Relaxed surfaces of MgSnIn2Sb4 (I-42m)

Miller indices refer to the conventional cell with roughly a = 6.5 Å, c = 13.0 Å. A slab's termination, or an adsorbate's site, needn't be the most stable one. Unless it was free, the lattice is the bulk crystal's, which may come from another functional.

A (102) slab (10 In, 5 Mg, 20 Sb and 5 Sn atoms), relaxed in r2SCAN+rVV10:
40
Lattice="6.5269 0 0 0 18.3943 0 0 0 23.5715" pbc="T T F"
Sb 1.45 13.866 6.808
Sb 1.658 0.047 6.872
Sb 1.448 9.146 6.921
Sb 1.584 4.529 7.016
Mg 2.834 11.539 7.54
In 2.896 16.039 7.724
In 2.922 6.919 7.757
Sn 2.958 2.247 7.859
Sb 5.015 11.53 9.327
Sn 0.124 9.231 9.395
In 0.25 13.774 9.353
Mg 0.22 18.36 9.358
In 0.122 4.584 9.494
Sb 5.087 16.08 9.482
Sb 5.079 2.236 9.642
Sb 5.041 6.903 9.563
In 3.381 11.525 11.631
Sb 1.739 9.201 11.738
Sb 1.739 4.562 11.833
Mg 3.335 6.881 11.786
Sb 1.725 13.813 11.802
Sn 3.445 16.078 11.786
Sb 1.725 18.343 11.77
In 3.381 2.237 11.941
Sb 5.079 11.527 13.93
Sb 5.041 6.859 14.008
In 0.122 9.178 14.077
Sb 5.087 16.076 14.089
Sb 5.015 2.233 14.244
Sn 0.124 4.531 14.177
Mg 0.22 13.797 14.213
In 0.25 18.382 14.218
Sn 2.958 11.515 15.713
In 2.922 6.843 15.815
In 2.896 16.117 15.848
Mg 2.834 2.224 16.031
Sb 1.584 9.234 16.555
Sb 1.448 4.617 16.651
Sb 1.658 13.715 16.7
Sb 1.45 18.291 16.764

A (211) slab (8 In, 4 Mg, 16 Sb and 4 Sn atoms), relaxed in r2SCAN+rVV10 with the first 12 atoms held:
32
Lattice="7.9553 0 0 -0.0771 12.1854 0 0 0 25.3846" pbc="T T F"
In 6.578 6.084 10.729
Sb 3.908 6.952 11.069
Mg 5.278 1.731 11.441
Sb 2.64 2.598 11.796
In 3.901 9.563 12.153
Sb 1.231 10.42 12.519
Sn 2.6 5.21 12.865
Sb 7.901 6.098 13.229
In 1.3 0.857 13.577
Sb 6.586 1.725 13.917
Mg 7.878 8.689 14.289
Sb 5.24 9.556 14.644
Sb 2.354 4.237 7.28
Sn 4.505 2.745 8.039
Sb 0.979 12.081 7.976
In 3.687 12.159 8.548
Sb 7.619 7.759 8.68
Mg 2.141 6.5 8.943
In 1.254 2.464 9.262
Sb 6.601 3.487 9.681
Sn 0.088 10.225 9.934
Sb 5.416 11.25 10.499
In 6.677 4.265 15.156
Sb 3.886 5.227 15.406
Sn 5.384 0.008 15.731
In 3.288 7.987 15.903
Sb 2.755 0.923 16.042
Mg 2.005 3.535 16.706
Sb 0.848 8.516 17.037
In 0.863 11.286 17.105
Sb 7.409 3.537 17.819
Sb 6.784 0.719 18.123

A (110) slab (6 In, 3 Mg, 12 Sb and 3 Sn atoms), relaxed in r2SCAN+rVV10 with the first 8 atoms held:
24
Lattice="7.9553 0 0 -2.6003 7.5183 0 0 0 25.8925" pbc="T T F"
In 3.978 0 11.8
Sb 3.985 2.828 11.785
In -1.3 3.759 11.8
Sb -1.292 6.587 11.814
Mg 0 0 14.107
Sb 0.023 2.799 14.107
Sn 2.677 3.759 14.107
Sb 2.717 6.582 14.107
Sb 3.85 2.924 6.753
Sb -1.436 6.689 7.047
In 3.666 0.351 7.751
In 6.222 3.939 7.751
Mg 2.829 3.651 9.305
Sn 7.947 0.006 9.483
Sb 0.122 2.83 9.528
Sb 2.72 6.478 9.528
Sb 3.994 2.821 16.414
Sb -1.253 6.559 16.417
In -1.268 3.712 16.477
In 1.433 7.503 16.477
Sn 7.558 0.283 18.204
Mg 2.265 4.053 18.231
Sb -0.211 2.923 18.997
Sb 2.524 6.762 18.997

A (116) slab (12 In, 6 Mg, 24 Sb and 6 Sn atoms), relaxed in r2SCAN+rVV10 with the first 16 atoms held:
48
Lattice="9.2305 0 0 0 15.2869 0 0 0 24.6233" pbc="T T F"
Sn 0 2.747 11.083
Mg 4.615 2.747 11.083
In 2.308 10.39 11.083
In 6.923 10.39 11.083
Sb 0 5.53 11.553
Sb 4.615 5.504 11.565
Sb 2.293 13.173 11.585
Sb 6.937 13.173 11.585
In 2.308 6.21 13.039
In 6.923 6.21 13.039
Mg 0 13.853 13.039
Sn 4.615 13.853 13.039
Sb 0 1.324 13.521
Sb 4.615 1.35 13.509
Sb 2.322 8.993 13.541
Sb 6.908 8.993 13.541
Sb 4.629 14.264 7.219
Sb 6.878 6.511 7.405
Sb 2.301 6.485 7.461
Sb 0.048 14.011 7.551
Mg 5.269 11.653 7.736
In 5.995 3.941 7.902
Sn 8.19 11.53 7.919
In 3.131 3.906 8
Mg 9.182 6.771 8.998
Sn 4.608 6.959 9.038
In 2.469 14.347 8.993
In 6.801 14.51 9.005
Sb 0.03 9.597 9.631
Sb 4.596 9.71 9.629
Sb 2.296 1.88 9.726
Sb 6.939 1.983 9.686
In 6.942 1.757 15.066
In 2.275 1.962 15.073
Sn 9.182 9.437 15.064
Mg 4.658 9.612 15.109
Sb 7.13 4.575 15.415
Sb 0.02 12.26 15.387
Sb 2.411 4.858 15.602
Sb 4.619 12.507 15.59
Sn 4.918 5.894 16.389
In 2.179 13.677 16.441
In 7.077 13.623 16.473
Mg 0.008 5.996 16.581
Sb 1.458 0.804 17.61
Sb 7.786 0.759 17.636
Sb 5.564 8.317 17.557
Sb 8.414 8.436 17.641

A (323) slab (14 In, 7 Mg, 28 Sb and 7 Sn atoms), relaxed in r2SCAN+rVV10 with the first 20 atoms held:
56
Lattice="12.1856 0 0 -5.1433 13.5682 0 0 0 25.8102" pbc="T T F"
Sb 6.977 5.031 10.9
In 6.093 2.355 11.127
Sb 2.631 6.451 11.339
Mg 1.748 3.802 11.545
Sb -1.723 7.932 11.761
In 9.589 5.25 11.962
Sb 6.149 9.364 12.179
Sn 5.244 6.697 12.379
Sb 1.784 10.821 12.569
In 0.899 8.145 12.797
Sb -2.562 12.241 13.008
Mg -3.446 9.593 13.214
Sb 10.412 0.154 13.43
In 4.395 11.04 13.631
Sb 6.099 1.586 13.848
Sn 0.05 12.488 14.049
Sb 1.733 3.043 14.239
In 0.849 0.367 14.466
Sb 9.573 4.463 14.678
Mg 8.69 1.815 14.884
Sb 4.579 5.989 7.007
Sb 0.475 7.635 7.499
Sb 8.443 8.556 7.503
Sn 3.051 4.139 8.326
Mg 6.853 6.522 8.532
In 0.334 5.086 8.6
Sb -0.573 11.54 8.588
In 6.944 10.535 8.708
In 3.081 7.687 8.775
Sb -4.882 13.298 8.874
Sn -1.45 8.943 9.102
Sb 7.892 0.964 9.399
Sb 4.413 10.033 9.838
Mg 1.852 11.947 9.995
Sb 3.526 2.123 10.162
In -2.395 12.907 10.201
Sn 10.409 0.753 10.609
Sb -0.873 3.527 10.584
Sb 5.19 5.809 15.115
In 4.242 3.065 15.507
In 7.87 6.41 15.634
Sb 0.875 7.344 15.567
Sn 0.022 4.621 15.795
Sb 8.527 9.073 16.012
Mg 3.533 7.773 16.172
In -0.892 9.344 16.38
Sb 4.512 10.323 16.42
Sb 0.072 11.967 16.882
In 2.9 12.446 17.179
Sb -4.282 12.957 17.157
Mg 3.347 0.427 17.726
Sb 8.546 1.509 17.774
In 11.327 1.456 17.841
Sn 6.906 10.427 18.038
Sb 3.521 3.139 18.281
Sb 0.708 3.774 18.434

A (305) slab (28 In, 14 Mg, 56 Sb and 14 Sn atoms), relaxed in r2SCAN+rVV10 with the first 42 atoms held:
112
Lattice="13.0538 0 0 -3.2635 25.3799 0 0 0 26.0047" pbc="T T F"
Sb 4.905 11.85 10.922
Sb 11.432 11.85 10.922
In 0 9.543 11.129
In 6.527 9.543 11.129
Sb 4.885 7.249 11.32
Sb 11.412 7.249 11.32
Sn 0 4.963 11.546
Sn 6.527 4.963 11.546
Sb 4.885 2.678 11.771
Sb 11.412 2.678 11.771
In 0 0.383 11.962
In 6.527 0.383 11.962
Sb 1.642 23.456 12.169
Sb 8.169 23.456 12.169
Mg 3.263 21.184 12.379
Mg 9.79 21.184 12.379
Sb 1.642 18.911 12.588
Sb 8.169 18.911 12.588
In 3.263 16.604 12.795
In 9.79 16.604 12.795
Sb 1.622 14.31 12.987
Sb 8.148 14.31 12.987
Sn 3.263 12.024 13.212
Sn 9.79 12.024 13.212
Sb 1.622 9.739 13.437
Sb 8.148 9.739 13.437
In 3.263 7.445 13.629
In 9.79 7.445 13.629
Sb 1.642 5.137 13.836
Sb 8.169 5.137 13.836
Mg 3.263 2.865 14.045
Mg 9.79 2.865 14.045
Sb 1.642 0.592 14.255
Sb 8.169 0.592 14.255
In 0 23.665 14.462
In 6.527 23.665 14.462
Sb -1.642 21.371 14.653
Sb 4.885 21.371 14.653
Sn 0 19.085 14.878
Sn 6.527 19.085 14.878
Sb -1.642 16.8 15.104
Sb 4.885 16.8 15.104
Sb 1.322 22.898 7.34
Sb 12.186 3.289 7.428
Sb 7.85 23.341 7.375
Sb 1.475 18.34 7.787
Sb 7.992 18.587 7.768
Mg 12.423 0.463 7.932
Sb 1.513 13.883 8.102
Sb 8.025 14.032 8.088
In 9.288 21.085 8.299
Mg 3.39 24.38 8.291
In 2.824 20.728 8.372
Sb 1.183 9.35 8.535
Sb 7.751 9.443 8.569
Sn 2.864 16.151 8.83
Sn 9.35 16.34 8.783
Sb 1.233 4.6 8.972
Sb 7.81 4.829 9.032
In 2.72 11.561 9.184
In 9.22 11.7 9.191
In 10.054 3.175 9.36
Mg 2.705 7.246 9.471
Mg 9.206 7.242 9.509
Sb 1.599 0.083 9.569
Sb 8.36 0.554 9.702
In 2.859 2.526 9.92
Sn 0.05 23.249 9.856
Sn 6.551 23.499 9.865
Sb -1.626 20.998 10.103
Sb 4.952 21.117 10.13
In 0.026 18.699 10.26
In 6.56 18.783 10.253
Sb -1.556 16.375 10.525
Mg 0.099 14.063 10.606
Mg 6.627 14.089 10.604
Sb 5.008 16.416 10.553
In 0.09 14.548 15.394
In 6.616 14.559 15.397
Sb -1.561 12.201 15.468
Sb 4.951 12.227 15.477
Mg 0.088 9.926 15.825
Sb 11.502 7.604 15.884
Sb 4.954 7.769 15.864
Mg 6.667 10.023 15.852
Sb 5.144 2.999 16.136
In -0.058 5.201 16.148
In 6.492 5.446 16.114
Sb 11.483 2.837 16.386
In 9.265 21.437 16.465
In 2.577 21.564 16.466
Sn 0.051 0.467 16.555
Sn 6.93 0.859 16.831
Mg 2.714 16.852 16.917
Mg 9.253 16.856 16.916
Sb 7.905 23.837 16.97
Sb 1.379 24.264 16.962
In 2.746 12.325 17.235
In 9.314 12.403 17.237
Sb 1.262 19.233 17.369
Sb 7.818 19.235 17.367
Sn 2.802 7.673 17.605
Sn 9.336 7.761 17.617
In 8.936 3.018 17.653
In 2.946 2.933 17.827
Sb 1.327 14.615 17.923
Sb 7.851 14.652 17.927
Sb 1.504 10.001 18.323
Sb 8.086 10.101 18.344
Sb 2.185 0.26 18.451
Sb 1.539 5.334 18.535
Sb 7.925 5.572 18.593

A (312) slab (12 In, 6 Mg, 24 Sb and 6 Sn atoms), relaxed in r2SCAN+rVV10 with the first 16 atoms held:
48
Lattice="7.9553 0 0 -2.7546 17.6438 0 0 0 24.6753" pbc="T T F"
In 1.3 1.996 11.103
Mg 2.6 6.407 11.103
In 3.901 10.818 11.103
Sn 5.201 15.229 11.103
Sb 6.586 2.783 11.603
Sb -0.038 7.205 11.593
Sb 1.231 11.62 11.578
Sb 2.546 16.047 11.605
Mg 5.278 0.789 13.07
In 6.578 5.2 13.07
Sn -0.077 9.611 13.07
In 1.223 14.022 13.07
Sb 3.908 6.002 13.545
Sb 2.64 1.587 13.56
Sb 5.223 10.429 13.572
Sb -1.447 14.808 13.57
Sn 2.509 8.139 7.051
Sb 1.071 14.306 7.169
Sb 4.954 1.093 7.349
Sb 6.369 5.341 7.403
In 1.201 5.653 7.802
Mg 7.465 0.499 8.061
Sb 0.27 9.522 8.063
In 3.389 13.516 8.144
Mg 0.256 12.176 8.94
In 1.466 16.528 9.008
Sn 5.324 3.327 9.103
In 6.442 7.618 9.14
Sb 2.613 3.999 9.628
Sb 3.822 8.437 9.622
Sb -1.283 17.164 9.646
Sb 5.482 12.765 9.708
Sn 2.584 3.941 15.067
In -1.254 17.221 15.109
In 4.183 8.346 15.169
Mg 5.15 12.754 15.213
Sb 6.699 0.124 15.427
Sb 1.441 9.176 15.414
Sb -0.108 4.852 15.629
Sb 2.437 13.725 15.609
In 6.165 2.687 16.299
In 0.623 11.7 16.425
Mg -0.514 7.55 16.56
Sn 2.468 16.156 17.242
Sb 3.623 2.849 17.528
Sb 2.796 0.082 17.602
Sb 5.292 8.854 17.723
Sb 6.122 11.612 17.665

A (103) slab (12 In, 6 Mg, 24 Sb and 6 Sn atoms), relaxed in r2SCAN+rVV10 with the first 18 atoms held:
48
Lattice="6.5269 0 0 0 23.4809 0 0 0 25.1469" pbc="T T F"
Sn 3.263 9.874 10.772
Sn 0 21.614 10.772
Sb 4.885 0.389 11.205
Sb 1.622 12.129 11.205
In 0 2.643 11.673
In 3.263 14.383 11.673
Sb 4.905 4.914 12.129
Sb 1.642 16.655 12.129
Mg 0 7.153 12.573
Mg 3.263 18.893 12.573
Sb 4.905 9.391 13.018
Sb 1.642 21.131 13.018
In 0 11.662 13.474
In 3.263 23.403 13.474
Sb 1.622 2.176 13.942
Sb 4.885 13.916 13.942
Sn 3.263 4.431 14.375
Sn 0 16.172 14.375
Sb 4.758 5.774 7.448
Sb 2.394 16.739 7.889
Sn 5.57 3.163 8.163
Sb 4.493 10.356 8.28
Sb 1.38 21.77 8.29
In 6.032 8.011 8.589
In 2.903 19.415 8.758
Mg 2.893 0.468 9.23
Sb 4.507 15.123 9.21
Sb 1.625 3.016 9.333
Mg 5.922 12.48 9.38
In 3.237 5.322 9.823
In 0.146 16.898 9.767
Sb 1.623 7.6 10.354
Sb 5.112 19.215 10.454
Sb 1.848 6.83 14.693
Sb 4.887 18.445 14.793
In 6.5 20.724 15.324
In 3.41 9.147 15.38
Mg 2.659 13.566 15.767
Sb 4.888 23.03 15.814
Mg 6.157 2.097 15.916
Sb 1.243 10.923 15.937
In 6.167 6.63 16.389
In 2.769 18.035 16.558
Sb 4.643 4.276 16.857
Sb 1.23 15.69 16.867
Sn 2.307 22.882 16.984
Sb 5.658 9.307 17.258
Sb 1.494 20.272 17.699

A (211) slab (8 In, 4 Mg, 16 Sb and 4 Sn atoms), relaxed in r2SCAN+rVV10 with the first 12 atoms held:
32
Lattice="7.9553 0 0 -0.0771 12.1854 0 0 0 25.382" pbc="T T F"
Mg 2.6 6.958 10.729
Sb -0.038 7.825 11.084
In 1.3 2.605 11.441
Sb 6.586 3.462 11.808
Sn 7.878 10.437 12.153
Sb 5.223 11.326 12.517
In 6.578 6.084 12.865
Sb 3.908 6.952 13.205
Mg 5.278 1.731 13.577
Sb 2.64 2.598 13.932
In 3.901 9.563 14.289
Sb 1.231 10.42 14.655
In 1.669 5.757 7.132
Sb 6.607 5.137 7.485
Sb 4.904 0.996 7.955
Sb 3.585 8.683 8.676
Mg 7.422 0.566 8.751
In 5.95 7.356 9.012
Sn 5.197 3.503 9.302
Sb 2.527 4.349 9.635
In 4.112 11.172 9.869
Sb 1.411 12.126 10.452
Sn 2.595 5.151 15.053
Sb 7.865 6.196 15.457
In 1.631 0.814 15.778
Sb 6.876 1.645 15.945
Mg 7.262 8.932 16.035
In 6.161 4.25 16.541
Sb 4.736 9.551 17.07
Sn 5 0.123 17.237
Sb 3.613 4.488 17.71
Sb 2.912 1.729 18.2

A (112) slab (6 In, 3 Mg, 12 Sb and 3 Sn atoms), relaxed in r2SCAN+rVV10 with the first 8 atoms held:
24
Lattice="7.9553 0 0 0 9.2305 0 0 0 22.8181" pbc="T T F"
Sb 2.655 4.615 10.929
Sb 2.638 0 10.953
Sb 6.647 2.293 10.957
Sb 6.647 6.937 10.957
Mg 0 0 11.889
In 3.978 2.308 11.889
Sn 0 4.615 11.889
In 3.978 6.923 11.889
Sb 1.688 2.244 6.903
Sb 1.688 6.986 6.903
Sb 5.52 0 7.076
In 7.078 2.197 7.996
In 7.078 7.034 7.996
Sn 2.887 0 8.116
Mg 2.705 4.615 8.086
Sb 5.596 4.615 8.192
Sb 7.668 0 14.755
Sb 4.099 2.146 14.779
Sb 7.933 4.615 14.799
Sb 4.099 7.085 14.779
In 1.369 2.205 15.123
In 1.369 7.025 15.123
Mg 5.178 4.615 15.172
Sn 5.225 0 16.354

A (101) slab (12 In, 6 Mg, 24 Sb and 6 Sn atoms), relaxed in r2SCAN+rVV10 with the first 26 atoms held:
48
Lattice="6.5269 0 0 0 14.5103 0 0 0 31.828" pbc="T T F"
Sb 4.885 3.615 11.555
Sb 1.622 10.87 11.555
In 0 1.426 12.268
In 3.263 8.681 12.268
Sb 1.642 6.483 12.999
Sb 4.905 13.738 12.999
Mg 3.263 4.319 13.725
Mg 0 11.574 13.725
Sb 1.642 2.156 14.451
Sb 4.905 9.411 14.451
In 0 7.213 15.183
In 3.263 14.468 15.183
Sb 4.885 5.024 15.896
Sb 1.622 12.279 15.896
Sn 0 2.851 16.64
Sn 3.263 10.106 16.64
Sb 4.885 0.679 17.384
Sb 1.622 7.934 17.384
In 3.263 5.745 18.097
In 0 13 18.097
Sb 1.642 3.547 18.829
Sb 4.905 10.802 18.829
Mg 3.263 1.383 19.555
Mg 0 8.639 19.555
Sb 4.905 6.475 20.281
Sb 1.642 13.73 20.281
Sb 5.497 3.267 7.306
Mg 4.027 5.634 8.251
Sb 4.564 12.483 8.323
Mg 5.848 0.542 8.428
Sb 1.292 4.756 8.463
In 3.332 2.832 9.347
In 6.097 10.51 9.653
Sb 4.82 7.886 9.898
Sb 1.631 0.683 10.021
Sn 0.033 5.778 10.82
Sn 3.28 13.037 10.776
In 3.154 11.486 21.048
In 0.18 4.47 21.093
Sb 5.155 2.142 21.59
Sb 1.564 9.256 21.842
Sn 0.002 14.333 22.492
Sn 3.444 7.194 22.639
In 5.377 9.603 23.121
In 2.958 2.555 23.248
Sb 4.355 12.634 23.438
Sb 1.625 5.037 23.47
Sb 2.215 0.038 24.364

A (305) slab (14 In, 7 Mg, 28 Sb and 7 Sn atoms), relaxed in r2SCAN+rVV10 with the first 20 atoms held:
56
Lattice="6.5269 0 0 -3.2635 25.3799 0 0 0 25.7951" pbc="T T F"
In 0 9.543 10.919
Sb 4.885 7.249 11.111
Sn 0 4.963 11.336
Sb 4.885 2.678 11.561
In 0 0.383 11.753
Sb 1.642 23.456 11.96
Mg 3.263 21.184 12.169
Sb 1.642 18.911 12.379
In 3.263 16.604 12.586
Sb 1.622 14.31 12.777
Sn 3.263 12.024 13.002
Sb 1.622 9.739 13.228
In 3.263 7.445 13.419
Sb 1.642 5.137 13.626
Mg 3.263 2.865 13.836
Sb 1.642 0.592 14.045
In 0 23.665 14.252
Sb -1.642 21.371 14.444
Sn 0 19.085 14.669
Sb -1.642 16.8 14.894
Sb 1.172 22.845 7.092
Sb 1.442 18.323 7.544
Sb 1.515 13.884 7.855
Mg 3.139 24.449 7.961
In 2.765 20.719 8.111
Sb 1.213 9.38 8.349
Sn 2.862 16.148 8.588
Sb 1.191 4.88 8.759
In 2.729 11.593 8.98
Mg 2.694 7.242 9.33
Sb 1.753 0.316 9.427
In 2.918 2.95 9.647
Sn 0.016 23.3 9.664
Sb -1.637 20.996 9.901
In 0.047 18.695 10.046
Sb -1.536 16.362 10.333
Mg 0.137 14.064 10.378
Sb 4.914 11.865 10.717
In 0.093 14.562 15.187
Sb -1.565 12.224 15.261
Sb 4.993 7.697 15.648
Mg 0.127 9.995 15.636
In 0.001 5.339 15.947
Sb 4.99 3.005 16.047
In 2.695 21.538 16.239
Sn 0.002 0.622 16.385
Mg 2.72 16.883 16.708
Sb 1.307 23.968 16.774
In 2.774 12.407 17.022
Sb 1.3 19.269 17.139
Sn 2.84 7.794 17.392
In 2.761 3.096 17.748
Sb 1.327 14.665 17.714
Sb 1.547 10.103 18.13
Sb 1.883 0.571 18.43
Sb 1.493 5.555 18.385
